Relaxed structures: LaH2F

In LaH2F, a fraction x of the La atoms was replaced by Y. Every composition used one cell of 12 atoms with 3 of these sites, and the atoms and the lattice relaxed.

YH2F (P6/mmm), relaxed in PBEsol:
{"group": "P6/mmm", "cell": {"a": 3.816, "c": 4.319}, "sites": [["F", "1a", 0, 0, 0], ["H", "2d", "1/3", "2/3", 0.5], ["Y", "1b", 0, 0, 0.5]]}
